Relaxed surfaces of WMo8 (I4/mmm)

Miller indices refer to the conventional cell with roughly a = 9.5 Å, c = 3.2 Å. A slab's termination, or an adsorbate's site, needn't be the most stable one. Unless it was free, the lattice is the bulk crystal's, which may come from another functional.

A (631) slab (56 Mo and 7 W atoms), relaxed in RPBE:
63
Lattice="8.2554 0 0 0.0013 13.4808 0 0 0 22.5276" pbc="T T F"
Mo 8.207 4.501 7.546
W 2.673 0.011 7.584
Mo 2.677 4.492 7.568
Mo 5.446 4.494 7.58
Mo 2.688 8.977 7.57
Mo 5.443 8.993 7.565
Mo 8.199 8.984 7.572
Mo 5.422 13.477 7.568
Mo 8.208 13.477 7.555
Mo 0.905 11.235 8.646
Mo 6.413 2.245 8.656
W 0.907 2.252 8.654
Mo 3.657 2.25 8.663
Mo 0.904 6.735 8.659
Mo 3.652 6.74 8.653
Mo 6.4 6.745 8.66
Mo 3.656 11.233 8.656
Mo 6.404 11.233 8.655
Mo 4.629 0 9.945
Mo 1.87 4.494 9.945
Mo 4.623 4.491 9.945
W 7.376 4.493 9.948
Mo 1.876 8.986 9.939
Mo 4.627 8.991 9.94
Mo 7.382 8.99 9.938
Mo 7.379 13.479 9.938
Mo 1.87 0.002 9.953
Mo 2.754 2.249 11.27
Mo 5.505 2.248 11.265
Mo 8.254 2.249 11.265
Mo 2.755 6.741 11.261
W 5.504 6.741 11.264
Mo 8.253 6.741 11.266
Mo 2.754 11.232 11.263
Mo 5.503 11.234 11.262
Mo 8.255 11.232 11.258
Mo 3.629 0.002 12.59
Mo 6.378 0.001 12.583
Mo 0.877 4.495 12.589
Mo 3.627 4.491 12.589
Mo 6.381 4.49 12.587
Mo 0.882 8.988 12.583
W 3.632 8.988 12.579
Mo 6.385 8.99 12.582
Mo 0.883 13.479 12.574
Mo 1.848 2.247 13.881
Mo 4.604 2.249 13.873
Mo 7.352 2.248 13.871
Mo 1.849 6.747 13.868
Mo 4.608 6.737 13.867
Mo 7.356 6.741 13.875
W 1.846 11.23 13.874
Mo 4.595 11.236 13.872
Mo 7.351 11.231 13.865
Mo 5.562 8.987 14.948
W 0.08 13.47 14.943
Mo 2.8 0.004 14.973
Mo 5.586 0.005 14.96
Mo 0.065 4.504 14.957
Mo 2.809 4.497 14.955
Mo 5.565 4.489 14.963
Mo 0.076 8.989 14.96
Mo 2.801 8.981 14.982

A (631) slab with H added as an adsorbate (1 H, 56 Mo and 7 W atoms), relaxed in RPBE with the first 36 atoms held:
64
Lattice="8.2554 0 0 0.0013 13.4808 0 0 0 22.5276" pbc="T T F"
W 2.673 0.011 6.334
Mo 2.677 4.492 6.318
Mo 5.446 4.494 6.33
Mo 8.207 4.501 6.296
Mo 2.688 8.977 6.32
Mo 5.443 8.993 6.315
Mo 8.199 8.984 6.322
Mo 5.422 13.477 6.318
Mo 8.208 13.477 6.305
Mo 6.413 2.245 7.406
W 0.907 2.252 7.404
Mo 3.657 2.25 7.413
Mo 0.904 6.735 7.409
Mo 3.652 6.74 7.403
Mo 6.4 6.745 7.41
Mo 0.905 11.235 7.396
Mo 3.656 11.233 7.406
Mo 6.404 11.233 7.405
Mo 1.87 0.002 8.703
Mo 4.629 0 8.695
Mo 1.87 4.494 8.695
Mo 4.623 4.491 8.695
W 7.376 4.493 8.698
Mo 1.876 8.986 8.689
Mo 4.627 8.991 8.69
Mo 7.382 8.99 8.688
Mo 7.379 13.479 8.688
Mo 2.754 2.249 10.02
Mo 5.505 2.248 10.015
Mo 8.254 2.249 10.015
Mo 2.755 6.741 10.011
W 5.504 6.741 10.014
Mo 8.253 6.741 10.016
Mo 2.754 11.232 10.013
Mo 5.503 11.234 10.012
Mo 8.255 11.232 10.008
Mo 0.887 0.001 11.335
Mo 3.659 0.002 11.322
Mo 6.378 -0.001 11.336
Mo 0.878 4.497 11.341
Mo 3.63 4.491 11.341
Mo 6.379 4.488 11.341
Mo 0.884 8.986 11.335
W 3.634 8.988 11.331
Mo 6.383 8.991 11.336
Mo 4.593 2.223 12.623
Mo 7.353 2.241 12.62
Mo 1.846 2.252 12.615
Mo 1.845 6.745 12.617
Mo 4.607 6.737 12.616
Mo 7.352 6.741 12.624
W 1.845 11.23 12.615
Mo 7.35 11.24 12.612
Mo 4.587 11.257 12.622
Mo 5.555 0.004 13.717
Mo 0.062 4.507 13.707
Mo 2.809 4.493 13.703
Mo 5.561 4.481 13.711
Mo 0.075 8.987 13.709
Mo 2.8 8.984 13.729
Mo 5.557 8.993 13.698
W 0.103 13.473 13.724
Mo 2.79 13.477 13.79
H 1.379 0.009 15.105

A (631) slab with H added as an adsorbate (1 H, 56 Mo and 7 W atoms), relaxed in RPBE with the first 36 atoms held:
64
Lattice="8.2554 0 0 0.0013 13.4808 0 0 0 22.5276" pbc="T T F"
W 2.673 0.011 6.334
Mo 2.677 4.492 6.318
Mo 5.446 4.494 6.33
Mo 8.207 4.501 6.296
Mo 2.688 8.977 6.32
Mo 5.443 8.993 6.315
Mo 8.199 8.984 6.322
Mo 5.422 13.477 6.318
Mo 8.208 13.477 6.305
Mo 6.413 2.245 7.406
W 0.907 2.252 7.404
Mo 3.657 2.25 7.413
Mo 0.904 6.735 7.409
Mo 3.652 6.74 7.403
Mo 6.4 6.745 7.41
Mo 0.905 11.235 7.396
Mo 3.656 11.233 7.406
Mo 6.404 11.233 7.405
Mo 1.87 0.002 8.703
Mo 4.629 0 8.695
Mo 1.87 4.494 8.695
Mo 4.623 4.491 8.695
W 7.376 4.493 8.698
Mo 1.876 8.986 8.689
Mo 4.627 8.991 8.69
Mo 7.382 8.99 8.688
Mo 7.379 13.479 8.688
Mo 2.754 2.249 10.02
Mo 5.505 2.248 10.015
Mo 8.254 2.249 10.015
Mo 2.755 6.741 10.011
W 5.504 6.741 10.014
Mo 8.253 6.741 10.016
Mo 2.754 11.232 10.013
Mo 5.503 11.234 10.012
Mo 8.255 11.232 10.008
Mo 3.628 0 11.344
Mo 6.38 0.002 11.336
Mo 0.879 4.496 11.341
Mo 3.626 4.493 11.343
Mo 6.382 4.489 11.34
Mo 0.911 8.987 11.312
W 3.63 8.989 11.335
Mo 6.389 8.991 11.346
Mo 0.885 13.478 11.325
Mo 1.846 2.248 12.63
Mo 4.6 2.248 12.624
Mo 7.348 2.247 12.621
Mo 4.608 6.745 12.613
Mo 7.354 6.738 12.616
Mo 1.841 6.77 12.619
W 1.838 11.209 12.622
Mo 4.595 11.228 12.617
Mo 7.347 11.235 12.603
Mo 5.584 0.009 13.71
Mo 0.066 4.507 13.705
Mo 2.807 4.505 13.705
Mo 5.562 4.485 13.712
Mo 2.782 8.98 13.739
Mo 5.6 8.986 13.732
W 0.079 13.467 13.69
Mo 2.797 13.478 13.721
Mo 0.058 8.997 13.777
H 6.917 8.95 15.086
